Relaxed structures: Pm-3m RbCaF3(100) on Pnna GeAsSe(001)

5 cells of RbCaF3(100) on 2 of GeAsSe(001), with [02-1] along [100]; the film is strained by +2.7% and +2.6% in the plane and −0.7% along its normal. The learned potential PET-MAD placed the film on the substrate, for up to three pairs of terminations. DFT then relaxed up to 6 Å on each side of the interface, with the rest of the substrate held and the rest of the film rigid, and the same atoms of each slab alone.

The interface (32 As, 25 Ca, 75 F, 32 Ge, 25 Rb and 32 Se atoms), relaxed in r2SCAN+rVV10:
221
Lattice="10.1823 0 0 0 10.1889 0 0 0 57.6" pbc="T T F"
Se 4.739 1.583 6.977
Se 9.83 1.583 6.977
Se 2.9 8.609 6.975
Se 7.992 8.609 6.975
As 2.148 4.232 7.253
As 7.239 4.232 7.253
As 0.402 5.965 7.251
As 5.493 5.965 7.251
Ge 3.823 0 8.459
Ge 8.914 0 8.459
Ge 1.03 2.556 8.651
Ge 6.122 2.556 8.651
Ge 1.521 7.64 8.653
Ge 6.612 7.64 8.653
Ge 3.821 5.096 8.855
Ge 8.912 5.096 8.855
As 2.145 0.879 10.051
As 7.237 0.879 10.051
As 0.406 9.315 10.057
As 5.497 9.315 10.057
Se 4.718 3.491 10.331
Se 9.809 3.491 10.331
Se 2.925 6.698 10.33
Se 8.016 6.698 10.33
Se 2.181 3.502 12.954
Se 7.272 3.502 12.954
Se 0.365 6.687 12.954
Se 5.456 6.687 12.954
As 4.691 0.873 13.189
As 9.783 0.873 13.189
As 2.945 9.316 13.189
As 8.037 9.316 13.189
Ge 1.273 5.094 14.44
Ge 6.364 5.094 14.44
Ge 3.595 2.547 14.615
Ge 8.687 2.547 14.615
Ge 4.041 7.642 14.615
Ge 9.133 7.642 14.615
Ge 1.273 0 14.791
Ge 6.364 0 14.791
As 4.691 4.222 16.041
As 9.783 4.222 16.041
As 2.945 5.967 16.041
As 8.037 5.967 16.041
Se 2.181 1.592 16.277
Se 7.272 1.592 16.277
Se 0.365 8.597 16.277
Se 5.456 8.597 16.277
Se 4.726 1.592 18.875
Se 9.818 1.592 18.875
Se 2.91 8.597 18.875
Se 8.002 8.597 18.875
As 2.146 4.222 19.11
As 7.237 4.222 19.11
As 0.4 5.967 19.11
As 5.491 5.967 19.11
Ge 3.818 0 20.361
Ge 8.909 0 20.361
Ge 1.05 2.547 20.537
Ge 6.141 2.547 20.537
Ge 1.496 7.642 20.537
Ge 6.587 7.642 20.537
Ge 3.818 5.094 20.712
Ge 8.909 5.094 20.712
As 2.146 0.873 21.963
As 7.237 0.873 21.963
As 0.4 9.316 21.963
As 5.491 9.316 21.963
Se 4.726 3.502 22.198
Se 9.818 3.502 22.198
Se 2.91 6.687 22.198
Se 8.002 6.687 22.198
Se 2.148 3.455 24.818
Se 7.266 3.46 24.809
Se 0.379 6.72 24.812
Se 5.442 6.687 24.811
As 4.664 0.853 25.11
As 9.789 0.851 25.109
As 2.919 9.301 25.122
As 8.026 9.315 25.093
Ge 1.267 5.091 26.266
Ge 6.343 5.067 26.264
Ge 3.541 2.523 26.512
Ge 8.671 2.537 26.491
Ge 4.046 7.614 26.501
Ge 9.147 7.643 26.491
Ge 1.259 10.173 26.746
Ge 6.349 10.172 26.698
As 8.02 5.943 27.844
As 4.681 4.209 27.876
As 9.77 4.237 27.877
As 2.938 5.928 27.902
Se 2.183 1.576 28.226
Se 7.296 1.568 28.184
Se 0.293 8.599 28.22
Se 5.425 8.585 28.19
F 3.153 3.819 30.701
F 1.161 9.993 30.817
F 4.275 0.77 30.94
Ca 9.27 0.778 30.882
Ca 5.22 2.831 30.891
Ca 1.141 4.861 30.881
F 6.26 4.856 30.86
F 9.319 5.918 30.859
Ca 7.25 6.9 30.885
Ca 3.193 8.957 30.888
F 8.198 8.96 30.872
F 0.093 2.822 30.955
F 2.151 6.921 30.987
F 5.183 7.852 31.075
F 7.257 1.838 31.166
F 9.377 0.666 33.017
Rb 2.149 1.796 33.011
F 5.064 2.952 33.019
Rb 8.279 3.884 32.997
F 1.192 4.816 33.014
Rb 4.173 5.865 33.011
F 7.335 6.858 33.021
Rb 0.137 7.954 33.002
F 3.111 9.017 33.02
Rb 6.239 9.936 33.006
F 4.196 0.788 35.217
Ca 9.288 0.788 35.217
F 7.251 1.807 35.217
F 0.123 2.826 35.217
Ca 5.215 2.826 35.217
F 3.178 3.845 35.217
Ca 1.142 4.864 35.217
F 6.233 4.864 35.217
F 9.288 5.883 35.217
F 2.16 6.902 35.217
Ca 7.251 6.902 35.217
F 5.215 7.92 35.217
Ca 3.178 8.939 35.217
F 8.269 8.939 35.217
F 1.142 9.958 35.217
F 9.288 0.788 37.42
Rb 2.16 1.807 37.42
F 5.215 2.826 37.42
Rb 8.269 3.845 37.42
F 1.142 4.864 37.42
Rb 4.196 5.883 37.42
F 7.251 6.902 37.42
Rb 0.123 7.92 37.42
F 3.178 8.939 37.42
Rb 6.233 9.958 37.42
F 4.196 0.788 39.623
Ca 9.288 0.788 39.623
F 7.251 1.807 39.623
F 0.123 2.826 39.623
Ca 5.215 2.826 39.623
F 3.178 3.845 39.623
Ca 1.142 4.864 39.623
F 6.233 4.864 39.623
F 9.288 5.883 39.623
F 2.16 6.902 39.623
Ca 7.251 6.902 39.623
F 5.215 7.92 39.623
Ca 3.178 8.939 39.623
F 8.269 8.939 39.623
F 1.142 9.958 39.623
F 9.288 0.788 41.826
Rb 2.16 1.807 41.826
F 5.215 2.826 41.826
Rb 8.269 3.845 41.826
F 1.142 4.864 41.826
Rb 4.196 5.883 41.826
F 7.251 6.902 41.826
Rb 0.123 7.92 41.826
F 3.178 8.939 41.826
Rb 6.233 9.958 41.826
F 4.196 0.788 44.029
Ca 9.288 0.788 44.029
F 7.251 1.807 44.029
F 0.123 2.826 44.029
Ca 5.215 2.826 44.029
F 3.178 3.845 44.029
Ca 1.142 4.864 44.029
F 6.233 4.864 44.029
F 9.288 5.883 44.029
F 2.16 6.902 44.029
Ca 7.251 6.902 44.029
F 5.215 7.92 44.029
Ca 3.178 8.939 44.029
F 8.269 8.939 44.029
F 1.142 9.958 44.029
F 9.292 0.786 46.226
Rb 2.158 1.811 46.184
F 5.219 2.824 46.226
Rb 8.267 3.849 46.184
F 1.146 4.862 46.226
Rb 4.194 5.887 46.184
F 7.256 6.9 46.226
Rb 0.121 7.925 46.184
F 3.183 8.938 46.226
Rb 6.23 9.963 46.184
F 4.193 0.792 48.4
Ca 9.287 0.792 48.444
F 7.254 1.815 48.401
F 0.12 2.83 48.4
Ca 5.214 2.83 48.444
F 3.181 3.853 48.401
Ca 1.141 4.867 48.444
F 6.229 4.868 48.4
F 9.29 5.891 48.401
F 2.156 6.906 48.4
Ca 7.25 6.905 48.444
F 5.218 7.929 48.401
Ca 3.177 8.943 48.444
F 8.266 8.944 48.4
F 1.145 9.966 48.401
Rb 2.166 1.812 50.354
Rb 8.275 3.85 50.354
Rb 4.202 5.887 50.354
Rb 0.129 7.925 50.354
Rb 6.239 9.963 50.354
F 9.288 0.787 50.623
F 5.215 2.824 50.623
F 1.142 4.862 50.623
F 7.251 6.9 50.623
F 3.178 8.938 50.623

The strained slab of Pm-3m RbCaF3(100) alone (25 Ca, 75 F and 25 Rb atoms), relaxed in r2SCAN+rVV10:
125
Lattice="10.1823 0 0 0 10.1889 0 0 0 33.6" pbc="T T F"
F 4.191 0.788 6.949
Ca 9.284 0.787 6.931
F 7.247 1.806 6.945
F 0.118 2.826 6.949
Ca 5.211 2.825 6.931
F 3.174 3.844 6.945
Ca 1.138 4.863 6.931
F 6.228 4.864 6.949
F 9.283 5.882 6.945
F 2.155 6.902 6.949
Ca 7.247 6.901 6.931
F 5.21 7.92 6.945
Ca 3.174 8.938 6.931
F 8.264 8.939 6.949
F 1.137 9.957 6.945
Rb 2.159 1.809 9.032
Rb 8.268 3.846 9.032
Rb 4.195 5.884 9.032
Rb 0.122 7.922 9.032
Rb 6.232 9.96 9.032
F 9.285 0.785 9.068
F 5.212 2.822 9.068
F 1.139 4.86 9.068
F 7.248 6.898 9.068
F 3.175 8.936 9.068
F 4.197 0.785 11.269
Ca 9.288 0.785 11.269
F 7.251 1.804 11.269
F 0.124 2.823 11.269
Ca 5.215 2.823 11.269
F 3.178 3.842 11.269
Ca 1.142 4.861 11.269
F 6.233 4.861 11.269
F 9.288 5.879 11.269
F 2.16 6.898 11.269
Ca 7.251 6.898 11.269
F 5.215 7.917 11.269
Ca 3.178 8.936 11.269
F 8.269 8.936 11.269
F 1.142 9.955 11.269
F 9.288 0.785 13.472
Rb 2.16 1.804 13.472
F 5.215 2.823 13.472
Rb 8.269 3.842 13.472
F 1.142 4.861 13.472
Rb 4.197 5.879 13.472
F 7.251 6.898 13.472
Rb 0.124 7.917 13.472
F 3.178 8.936 13.472
Rb 6.233 9.955 13.472
F 4.197 0.785 15.675
Ca 9.288 0.785 15.675
F 7.251 1.804 15.675
F 0.124 2.823 15.675
Ca 5.215 2.823 15.675
F 3.178 3.842 15.675
Ca 1.142 4.861 15.675
F 6.233 4.861 15.675
F 9.288 5.879 15.675
F 2.16 6.898 15.675
Ca 7.251 6.898 15.675
F 5.215 7.917 15.675
Ca 3.178 8.936 15.675
F 8.269 8.936 15.675
F 1.142 9.955 15.675
F 9.288 0.785 17.878
Rb 2.16 1.804 17.878
F 5.215 2.823 17.878
Rb 8.269 3.842 17.878
F 1.142 4.861 17.878
Rb 4.197 5.879 17.878
F 7.251 6.898 17.878
Rb 0.124 7.917 17.878
F 3.178 8.936 17.878
Rb 6.233 9.955 17.878
F 4.197 0.785 20.08
Ca 9.288 0.785 20.08
F 7.251 1.804 20.08
F 0.124 2.823 20.08
Ca 5.215 2.823 20.08
F 3.178 3.842 20.08
Ca 1.142 4.861 20.08
F 6.233 4.861 20.08
F 9.288 5.879 20.08
F 2.16 6.898 20.08
Ca 7.251 6.898 20.08
F 5.215 7.917 20.08
Ca 3.178 8.936 20.08
F 8.269 8.936 20.08
F 1.142 9.955 20.08
Rb 2.158 1.808 22.236
Rb 8.267 3.846 22.236
Rb 4.194 5.884 22.236
Rb 0.121 7.921 22.236
Rb 6.231 9.959 22.236
F 9.292 0.783 22.278
F 5.219 2.821 22.278
F 1.146 4.859 22.278
F 7.256 6.896 22.278
F 3.183 8.934 22.278
F 4.193 0.789 24.452
Ca 9.287 0.789 24.496
F 7.254 1.812 24.453
F 0.12 2.827 24.452
Ca 5.214 2.826 24.496
F 3.181 3.85 24.453
Ca 1.141 4.864 24.496
F 6.23 4.865 24.452
F 9.291 5.888 24.453
F 2.157 6.902 24.452
Ca 7.25 6.902 24.496
F 5.218 7.925 24.453
Ca 3.177 8.94 24.496
F 8.266 8.94 24.452
F 1.145 9.963 24.453
Rb 2.166 1.809 26.406
Rb 8.275 3.846 26.406
Rb 4.202 5.884 26.406
Rb 0.129 7.922 26.406
Rb 6.239 9.96 26.406
F 9.288 0.783 26.675
F 5.215 2.821 26.675
F 1.142 4.859 26.675
F 7.251 6.897 26.675
F 3.178 8.934 26.675

The interface (32 As, 25 Ca, 75 F, 32 Ge, 25 Rb and 32 Se atoms), relaxed in r2SCAN+rVV10:
221
Lattice="10.1823 0 0 0 10.1889 0 0 0 57.6" pbc="T T F"
Se 4.739 1.583 6.973
Se 9.83 1.583 6.973
Se 2.9 8.609 6.97
Se 7.992 8.609 6.97
As 2.148 4.232 7.248
As 7.239 4.232 7.248
As 0.402 5.965 7.247
As 5.493 5.965 7.247
Ge 3.823 0 8.455
Ge 8.914 0 8.455
Ge 1.03 2.556 8.647
Ge 6.122 2.556 8.647
Ge 1.521 7.64 8.648
Ge 6.612 7.64 8.648
Ge 3.821 5.096 8.851
Ge 8.912 5.096 8.851
As 2.145 0.879 10.047
As 7.237 0.879 10.047
As 0.406 9.315 10.052
As 5.497 9.315 10.052
Se 4.718 3.491 10.326
Se 9.809 3.491 10.326
Se 2.925 6.698 10.326
Se 8.016 6.698 10.326
Se 2.181 3.502 12.949
Se 7.272 3.502 12.949
Se 0.365 6.687 12.949
Se 5.456 6.687 12.949
As 4.691 0.873 13.184
As 9.783 0.873 13.184
As 2.945 9.316 13.184
As 8.037 9.316 13.184
Ge 1.273 5.094 14.435
Ge 6.364 5.094 14.435
Ge 3.595 2.547 14.611
Ge 8.687 2.547 14.611
Ge 4.041 7.642 14.611
Ge 9.133 7.642 14.611
Ge 1.273 0 14.786
Ge 6.364 0 14.786
As 4.691 4.222 16.037
As 9.783 4.222 16.037
As 2.945 5.967 16.037
As 8.037 5.967 16.037
Se 2.181 1.592 16.272
Se 7.272 1.592 16.272
Se 0.365 8.597 16.272
Se 5.456 8.597 16.272
Se 4.726 1.592 18.871
Se 9.818 1.592 18.871
Se 2.91 8.597 18.871
Se 8.002 8.597 18.871
As 2.146 4.222 19.106
As 7.237 4.222 19.106
As 0.4 5.967 19.106
As 5.491 5.967 19.106
Ge 3.818 0 20.357
Ge 8.909 0 20.357
Ge 1.05 2.547 20.532
Ge 6.141 2.547 20.532
Ge 1.496 7.642 20.532
Ge 6.587 7.642 20.532
Ge 3.818 5.094 20.708
Ge 8.909 5.094 20.708
As 2.146 0.873 21.959
As 7.237 0.873 21.959
As 0.4 9.316 21.959
As 5.491 9.316 21.959
Se 4.726 3.502 22.194
Se 9.818 3.502 22.194
Se 2.91 6.687 22.194
Se 8.002 6.687 22.194
Se 2.165 3.453 24.824
Se 7.261 3.475 24.831
Se 0.363 6.705 24.827
Se 5.442 6.671 24.832
As 4.692 0.852 25.118
As 9.756 0.853 25.083
As 2.949 9.298 25.083
As 8.014 9.298 25.12
Ge 1.263 5.076 26.277
Ge 6.352 5.073 26.302
Ge 3.562 2.525 26.515
Ge 8.667 2.532 26.501
Ge 4.039 7.617 26.501
Ge 9.146 7.628 26.517
Ge 1.263 10.171 26.671
Ge 6.352 10.17 26.733
As 4.662 4.227 27.9
As 9.79 4.205 27.896
As 2.917 5.944 27.902
As 8.045 5.923 27.893
Se 2.18 1.541 28.193
Se 7.275 1.591 28.192
Se 0.351 8.608 28.194
Se 5.434 8.555 28.191
F 2.508 2.427 30.924
F 8.359 3.824 30.886
F 4.374 6.111 30.886
F 0.009 7.566 30.911
F 6.416 10.057 30.891
Rb 9.229 0.967 31.11
Rb 3.414 8.947 31.116
Rb 5.323 2.939 31.194
Rb 1.231 4.97 31.182
Rb 7.357 7.047 31.203
F 1.252 10.068 32.768
Ca 2.278 1.927 33.033
Ca 0.232 8.019 33.034
F 4.288 0.854 33.062
F 7.332 1.923 33.134
F 0.224 2.907 33.112
Ca 8.38 3.952 33.07
F 6.35 4.976 33.112
Ca 4.315 5.991 33.07
F 2.285 7.029 33.088
F 5.341 8.032 33.121
F 8.399 9.076 33.117
Ca 6.345 10.069 33.071
F 3.307 3.968 33.302
F 9.396 5.974 33.282
Rb 9.408 0.906 35.314
F 2.221 1.785 35.251
Rb 5.362 2.942 35.316
F 8.345 3.882 35.276
Rb 1.261 4.979 35.3
F 4.356 6.071 35.275
Rb 7.338 7.013 35.312
F 0.319 8.141 35.251
Rb 3.303 9.045 35.321
F 6.332 10.064 35.272
F 4.316 0.897 37.456
Ca 2.28 1.916 37.456
F 7.371 1.916 37.456
F 0.243 2.935 37.456
F 3.298 3.954 37.456
Ca 8.389 3.954 37.456
F 6.353 4.973 37.456
Ca 4.316 5.992 37.456
F 9.407 5.992 37.456
F 2.28 7.01 37.456
Ca 0.243 8.029 37.456
F 5.334 8.029 37.456
F 8.389 9.048 37.456
F 1.261 10.067 37.456
Ca 6.353 10.067 37.456
Rb 9.407 0.897 39.659
F 2.28 1.916 39.659
Rb 5.334 2.935 39.659
F 8.389 3.954 39.659
Rb 1.261 4.973 39.659
F 4.316 5.992 39.659
Rb 7.371 7.01 39.659
F 0.243 8.029 39.659
Rb 3.298 9.048 39.659
F 6.353 10.067 39.659
F 4.316 0.897 41.862
Ca 2.28 1.916 41.862
F 7.371 1.916 41.862
F 0.243 2.935 41.862
F 3.298 3.954 41.862
Ca 8.389 3.954 41.862
F 6.353 4.973 41.862
Ca 4.316 5.992 41.862
F 9.407 5.992 41.862
F 2.28 7.01 41.862
Ca 0.243 8.029 41.862
F 5.334 8.029 41.862
F 8.389 9.048 41.862
F 1.261 10.067 41.862
Ca 6.353 10.067 41.862
Rb 9.407 0.897 44.065
F 2.28 1.916 44.065
Rb 5.334 2.935 44.065
F 8.389 3.954 44.065
Rb 1.261 4.973 44.065
F 4.316 5.992 44.065
Rb 7.371 7.01 44.065
F 0.243 8.029 44.065
Rb 3.298 9.048 44.065
F 6.353 10.067 44.065
F 4.316 0.897 46.268
Ca 2.28 1.916 46.268
F 7.371 1.916 46.268
F 0.243 2.935 46.268
F 3.298 3.954 46.268
Ca 8.389 3.954 46.268
F 6.353 4.973 46.268
Ca 4.316 5.992 46.268
F 9.407 5.992 46.268
F 2.28 7.01 46.268
Ca 0.243 8.029 46.268
F 5.334 8.029 46.268
F 8.389 9.048 46.268
F 1.261 10.067 46.268
Ca 6.353 10.067 46.268
Rb 9.408 0.898 48.497
F 2.285 1.918 48.473
Rb 5.335 2.936 48.497
F 8.394 3.955 48.473
Rb 1.262 4.974 48.497
F 4.321 5.993 48.473
Rb 7.371 7.012 48.497
F 0.248 8.031 48.473
Rb 3.299 9.049 48.497
F 6.358 10.069 48.473
F 4.318 0.899 50.6
Ca 2.281 1.92 50.609
F 7.369 1.921 50.608
F 0.245 2.937 50.6
F 3.296 3.959 50.608
Ca 8.391 3.957 50.609
F 6.355 4.975 50.6
Ca 4.318 5.995 50.609
F 9.406 5.997 50.608
F 2.282 7.013 50.6
Ca 0.245 8.033 50.609
F 5.333 8.034 50.608
F 8.391 9.05 50.6
F 1.26 10.072 50.608
Ca 6.354 10.071 50.609

The strained slab of Pm-3m RbCaF3(100) alone (25 Ca, 75 F and 25 Rb atoms), relaxed in r2SCAN+rVV10:
125
Lattice="10.1823 0 0 0 10.1889 0 0 0 33.6" pbc="T T F"
F 6.301 0.212 6.946
F 4.143 5.721 6.949
F 0.139 7.653 6.947
F 2.494 1.984 6.963
F 8.495 3.984 6.972
Rb 9.216 1.06 7.2
Rb 5.204 2.931 7.179
Rb 1.307 4.995 7.174
Rb 7.571 6.849 7.193
Rb 3.346 9.165 7.207
F 5.367 8.017 8.962
F 8.389 9.06 9.049
F 1.216 10.084 8.967
Ca 2.269 1.918 9.125
Ca 8.393 3.958 9.148
F 6.362 4.979 9.137
Ca 4.317 5.99 9.097
Ca 0.245 8.03 9.091
Ca 6.349 10.071 9.099
F 7.371 1.925 9.239
F 0.236 2.924 9.16
F 2.314 7.078 9.177
F 4.285 0.846 9.252
F 3.285 3.952 9.329
F 9.403 5.992 9.307
F 2.195 1.809 11.332
Rb 5.356 2.946 11.349
F 8.371 3.933 11.344
F 4.381 6.071 11.32
F 0.256 8.123 11.315
F 6.367 9.967 11.317
Rb 9.425 0.889 11.378
Rb 1.256 4.976 11.352
Rb 7.362 7.017 11.369
Rb 3.299 9.05 11.384
F 4.321 0.892 13.519
Ca 2.284 1.911 13.519
F 7.375 1.911 13.519
F 0.248 2.93 13.519
F 3.302 3.949 13.519
Ca 8.394 3.949 13.519
F 6.357 4.968 13.519
Ca 4.321 5.987 13.519
F 9.412 5.987 13.519
F 2.284 7.005 13.519
Ca 0.248 8.024 13.519
F 5.339 8.024 13.519
F 8.394 9.043 13.519
F 1.266 10.062 13.519
Ca 6.357 10.062 13.519
Rb 9.412 0.892 15.722
F 2.284 1.911 15.722
Rb 5.339 2.93 15.722
F 8.394 3.949 15.722
Rb 1.266 4.968 15.722
F 4.321 5.987 15.722
Rb 7.375 7.005 15.722
F 0.248 8.024 15.722
Rb 3.302 9.043 15.722
F 6.357 10.062 15.722
F 4.321 0.892 17.925
Ca 2.284 1.911 17.925
F 7.375 1.911 17.925
F 0.248 2.93 17.925
F 3.302 3.949 17.925
Ca 8.394 3.949 17.925
F 6.357 4.968 17.925
Ca 4.321 5.987 17.925
F 9.412 5.987 17.925
F 2.284 7.005 17.925
Ca 0.248 8.024 17.925
F 5.339 8.024 17.925
F 8.394 9.043 17.925
F 1.266 10.062 17.925
Ca 6.357 10.062 17.925
Rb 9.412 0.892 20.128
F 2.284 1.911 20.128
Rb 5.339 2.93 20.128
F 8.394 3.949 20.128
Rb 1.266 4.968 20.128
F 4.321 5.987 20.128
Rb 7.375 7.005 20.128
F 0.248 8.024 20.128
Rb 3.302 9.043 20.128
F 6.357 10.062 20.128
F 4.321 0.892 22.331
Ca 2.284 1.911 22.331
F 7.375 1.911 22.331
F 0.248 2.93 22.331
F 3.302 3.949 22.331
Ca 8.394 3.949 22.331
F 6.357 4.968 22.331
Ca 4.321 5.987 22.331
F 9.412 5.987 22.331
F 2.284 7.005 22.331
Ca 0.248 8.024 22.331
F 5.339 8.024 22.331
F 8.394 9.043 22.331
F 1.266 10.062 22.331
Ca 6.357 10.062 22.331
F 2.289 1.913 24.535
F 8.399 3.95 24.535
F 4.326 5.988 24.535
F 0.253 8.026 24.535
F 6.362 10.064 24.535
Rb 9.412 0.893 24.559
Rb 5.34 2.931 24.559
Rb 1.267 4.969 24.559
Rb 7.376 7.007 24.559
Rb 3.303 9.044 24.559
F 4.323 0.894 26.663
Ca 2.286 1.915 26.672
F 7.374 1.916 26.671
F 0.25 2.932 26.663
F 3.301 3.954 26.671
Ca 8.395 3.952 26.672
F 6.359 4.97 26.663
Ca 4.322 5.99 26.672
F 9.41 5.992 26.671
F 2.286 7.008 26.663
Ca 0.249 8.028 26.672
F 5.337 8.03 26.671
F 8.396 9.046 26.663
F 1.264 10.067 26.671
Ca 6.359 10.066 26.672
